Relaxed structures: Fm-3m VN(100) on Fm-3m Mg2Si(110)

10 cells of VN(100) on 3 of Mg2Si(110), with [01-3] along [001]; the film is strained by +3.5% and −2.5% in the plane and +0.0% along its normal. The learned potential PET-MAD placed the film on the substrate, for up to three pairs of terminations. DFT then relaxed up to 6 Å on each side of the interface, with the rest of the substrate held and the rest of the film rigid, and the same atoms of each slab alone.

The interface (60 Mg, 60 N, 30 Si and 60 V atoms), relaxed in r2SCAN+rVV10:
210
Lattice="0 6.3218 0 -13.4105 0 0 0 0 46.08" pbc="T T F"
Si -11.177 3.16 6.656
Si -6.707 3.16 6.656
Si -2.237 3.16 6.656
Mg -8.941 1.705 6.771
Mg -4.471 1.705 6.771
Mg -0.001 1.705 6.771
Mg -8.941 4.61 6.777
Mg -4.471 4.61 6.777
Mg -0.001 4.61 6.777
Si -8.939 0.001 8.873
Si -4.469 0.001 8.873
Si 0.001 0.001 8.873
Mg -11.174 1.607 8.894
Mg -6.704 1.607 8.894
Mg -2.234 1.607 8.894
Mg -11.174 4.716 8.895
Mg -6.704 4.716 8.895
Mg -2.233 4.716 8.895
Mg -8.94 1.58 11.147
Mg -4.47 1.58 11.147
Mg 0 1.58 11.147
Si -11.175 3.161 11.147
Si -6.705 3.161 11.147
Si -2.235 3.161 11.147
Mg -8.94 4.741 11.147
Mg -4.47 4.741 11.147
Mg 0 4.741 11.147
Si -8.94 0 13.382
Si -4.47 0 13.382
Si 0 0 13.382
Mg -11.175 1.58 13.382
Mg -6.705 1.58 13.382
Mg -2.235 1.58 13.382
Mg -11.175 4.741 13.382
Mg -6.705 4.741 13.382
Mg -2.235 4.741 13.382
Mg -8.94 1.58 15.617
Mg -4.47 1.58 15.617
Mg 0 1.58 15.617
Si -11.175 3.161 15.617
Si -6.705 3.161 15.617
Si -2.235 3.161 15.617
Mg -8.94 4.741 15.617
Mg -4.47 4.741 15.617
Mg 0 4.741 15.617
Si -8.94 0 17.852
Si -4.47 0 17.852
Si 0 0 17.852
Mg -11.175 1.58 17.852
Mg -6.705 1.58 17.852
Mg -2.235 1.58 17.852
Mg -11.175 4.741 17.852
Mg -6.705 4.741 17.852
Mg -2.235 4.741 17.852
Mg -8.94 1.58 20.087
Mg -4.47 1.58 20.087
Mg 0 1.58 20.087
Si -11.175 3.161 20.087
Si -6.705 3.161 20.087
Si -2.235 3.161 20.087
Mg -8.94 4.741 20.087
Mg -4.47 4.741 20.087
Mg 0 4.741 20.087
Si -8.933 0.004 22.299
Mg -11.178 1.567 22.326
Mg -6.687 1.576 22.321
Mg -2.242 1.567 22.325
Mg -11.171 4.748 22.318
Mg -6.704 4.746 22.327
Mg -2.232 4.735 22.335
Si -4.467 6.311 22.312
Si -0.002 6.314 22.315
Mg -8.876 1.579 24.524
Mg -0.041 1.576 24.547
Mg -8.919 4.729 24.532
Mg -4.484 1.578 24.561
Si -2.248 3.138 24.596
Si -11.16 3.161 24.55
Si -6.691 3.165 24.615
Mg -13.393 4.717 24.558
Mg -4.487 4.744 24.56
Mg -11.188 1.316 26.472
Mg -2.199 4.969 26.625
Si -4.461 0.037 26.72
Si -8.956 6.277 26.678
Mg -6.664 1.467 26.841
Mg -6.776 4.76 26.845
Si -13.383 6.297 26.758
Mg -11.14 4.523 26.903
Mg -2.215 1.763 26.962
N -11.377 3.682 28.947
N -6.193 1.135 29.021
N -7.298 4.87 29.014
N -2.116 2.247 29.05
N -4.783 3.57 29.118
N -0.744 4.761 29.137
V -8.136 0.306 29.224
V -4.155 1.434 29.188
N -8.724 2.389 29.155
V -5.258 5.658 29.22
N -3.248 6.015 29.18
V -1.121 0.331 29.27
N -12.7 1.181 29.294
V -6.83 3.026 29.335
V -2.949 4.109 29.331
V -9.28 4.418 29.335
V -12.278 5.571 29.299
N -10.157 6.201 29.255
V -10.576 1.782 29.389
V -13.264 3.066 29.371
V -6.076 1.081 31.067
V -2.273 2.281 31.055
V -11.567 3.639 31.099
V -7.507 4.872 31.108
N -4.118 1.649 31.207
V -8.773 2.313 31.218
N -6.744 2.991 31.24
V -4.664 3.632 31.158
V -0.59 4.969 31.176
N -5.474 5.483 31.246
V -3.516 5.989 31.154
V -9.945 6.29 31.227
N -8.014 0.463 31.276
N -1.441 0.463 31.266
V -12.871 0.998 31.308
N -10.805 1.78 31.302
N -0.088 2.978 31.27
N -2.659 4.198 31.268
N -9.468 4.266 31.264
N -12.018 5.532 31.298
N -6.012 1.121 33.246
N -2.108 2.33 33.238
V -1.275 0.514 33.334
N -12.729 1.079 33.322
N -8.671 2.322 33.288
V -0.192 2.931 33.327
N -11.474 3.614 33.254
N -4.668 3.613 33.253
V -9.47 4.182 33.33
N -7.412 4.863 33.26
N -0.661 4.901 33.273
V -5.346 5.513 33.347
N -3.36 6.101 33.266
N -10.053 6.177 33.306
V -7.847 0.456 33.408
V -4.049 1.663 33.365
V -10.621 1.862 33.384
V -6.579 3.073 33.411
V -2.545 4.263 33.407
V -11.926 5.498 33.389
N -8.234 0.421 35.322
N -1.529 0.421 35.322
V -12.928 1.054 35.322
V -6.222 1.054 35.322
N -10.916 1.686 35.322
N -4.211 1.686 35.322
V -8.904 2.318 35.322
V -2.199 2.318 35.322
N -6.893 2.95 35.322
N -0.188 2.95 35.322
V -11.586 3.582 35.322
V -4.881 3.582 35.322
N -9.575 4.215 35.322
N -2.87 4.215 35.322
V -7.563 4.847 35.322
V -0.858 4.847 35.322
N -12.257 5.479 35.322
N -5.552 5.479 35.322
V -10.245 6.111 35.322
V -3.54 6.111 35.322
N -12.804 1.083 37.346
N -6.099 1.083 37.346
N -8.781 2.348 37.346
N -2.076 2.348 37.346
N -11.463 3.612 37.346
N -4.758 3.612 37.346
N -7.44 4.876 37.346
N -0.735 4.876 37.346
N -10.122 6.141 37.346
N -3.417 6.141 37.346
V -8.082 0.461 37.442
V -1.376 0.461 37.442
V -10.764 1.726 37.442
V -4.058 1.726 37.442
V -6.74 2.99 37.442
V -0.035 2.99 37.442
V -9.423 4.254 37.442
V -2.717 4.254 37.442
V -12.105 5.519 37.442
V -5.399 5.519 37.442
V -13.025 1.042 39.248
V -6.32 1.042 39.248
V -9.002 2.306 39.248
V -2.297 2.306 39.248
V -11.684 3.57 39.248
V -4.979 3.57 39.248
V -7.661 4.835 39.248
V -0.956 4.835 39.248
V -10.343 6.099 39.248
V -3.638 6.099 39.248
N -8.277 0.42 39.488
N -1.572 0.42 39.488
N -10.96 1.685 39.488
N -4.254 1.685 39.488
N -6.936 2.949 39.488
N -0.231 2.949 39.488
N -9.618 4.214 39.488
N -2.913 4.214 39.488
N -12.301 5.478 39.488
N -5.595 5.478 39.488

The strained slab of Fm-3m VN(100) alone (60 N and 60 V atoms), relaxed in r2SCAN+rVV10:
120
Lattice="0 6.3218 0 -13.4105 0 0 0 0 24" pbc="T T F"
N -6.149 0.989 6.766
N -12.625 1.093 6.78
N -8.692 2.284 6.835
N -4.796 3.481 6.791
N -11.278 3.623 6.767
N -7.394 4.776 6.757
N -3.478 6.011 6.844
N -9.977 6.13 6.789
N -2.056 2.255 6.908
N -0.545 4.852 6.855
V -8.064 0.311 7.07
V -1.014 0.405 7.084
V -4.239 1.479 7.064
V -10.663 1.739 7.077
V -6.741 2.913 7.065
V -13.166 3.043 7.079
V -2.999 4.132 7.061
V -9.304 4.202 7.108
V -5.49 5.44 7.094
V -11.839 5.508 7.066
V -2.181 2.295 8.792
V -12.849 0.95 8.88
V -5.962 1.049 8.879
V -8.742 2.253 8.926
V -11.572 3.51 8.86
V -4.561 3.561 8.882
V -7.554 4.773 8.88
V -0.577 4.913 8.886
V -3.467 5.964 8.939
V -9.958 6.12 8.916
N -7.992 0.391 8.995
N -1.438 0.408 8.983
N -4.04 1.606 9.001
N -10.775 1.654 8.983
N -6.697 2.93 8.965
N -0.087 2.906 8.976
N -9.489 4.148 9.013
N -2.603 4.191 9
N -5.468 5.392 8.977
N -11.996 5.453 8.986
N -12.709 0.995 10.985
N -5.985 1.057 10.985
N -8.658 2.251 11.005
N -2.004 2.29 10.995
N -11.47 3.55 10.979
N -4.629 3.548 10.981
N -7.414 4.791 10.989
N -0.611 4.824 10.984
V -5.397 5.416 11.037
N -10.011 6.097 10.997
N -3.356 6.065 11.008
V -1.258 0.399 11.098
V -10.626 1.748 11.098
V -3.868 1.68 11.138
V -0.079 2.854 11.081
V -6.558 3.013 11.132
V -9.489 4.09 11.083
V -2.519 4.248 11.134
V -11.886 5.479 11.138
V -7.847 0.372 11.151
N -8.221 0.347 13.049
N -1.515 0.347 13.049
V -12.914 0.979 13.049
V -6.209 0.979 13.049
N -10.903 1.611 13.049
N -4.197 1.611 13.049
V -8.891 2.244 13.049
V -2.186 2.244 13.049
N -6.88 2.876 13.049
N -0.174 2.876 13.049
V -11.573 3.508 13.049
V -4.868 3.508 13.049
N -9.562 4.14 13.049
N -2.856 4.14 13.049
V -7.55 4.772 13.049
V -0.845 4.772 13.049
N -12.244 5.404 13.049
N -5.538 5.404 13.049
V -10.232 6.037 13.049
V -3.527 6.037 13.049
N -12.791 1.009 15.073
N -6.086 1.009 15.073
N -8.768 2.273 15.073
N -2.063 2.273 15.073
N -11.45 3.537 15.073
N -4.745 3.537 15.073
N -7.427 4.802 15.073
N -0.722 4.802 15.073
N -10.109 6.066 15.073
N -3.404 6.066 15.073
V -8.068 0.387 15.169
V -1.363 0.387 15.169
V -10.75 1.651 15.169
V -4.045 1.651 15.169
V -6.727 2.915 15.169
V -0.022 2.915 15.169
V -9.409 4.18 15.169
V -2.704 4.18 15.169
V -12.091 5.444 15.169
V -5.386 5.444 15.169
V -13.012 0.967 16.975
V -6.307 0.967 16.975
V -8.989 2.231 16.975
V -2.284 2.231 16.975
V -11.671 3.496 16.975
V -4.966 3.496 16.975
V -7.648 4.76 16.975
V -0.942 4.76 16.975
V -10.33 6.024 16.975
V -3.625 6.024 16.975
N -8.264 0.346 17.215
N -1.559 0.346 17.215
N -10.946 1.61 17.215
N -4.241 1.61 17.215
N -6.923 2.875 17.215
N -0.218 2.875 17.215
N -9.605 4.139 17.215
N -2.9 4.139 17.215
N -12.287 5.404 17.215
N -5.582 5.404 17.215
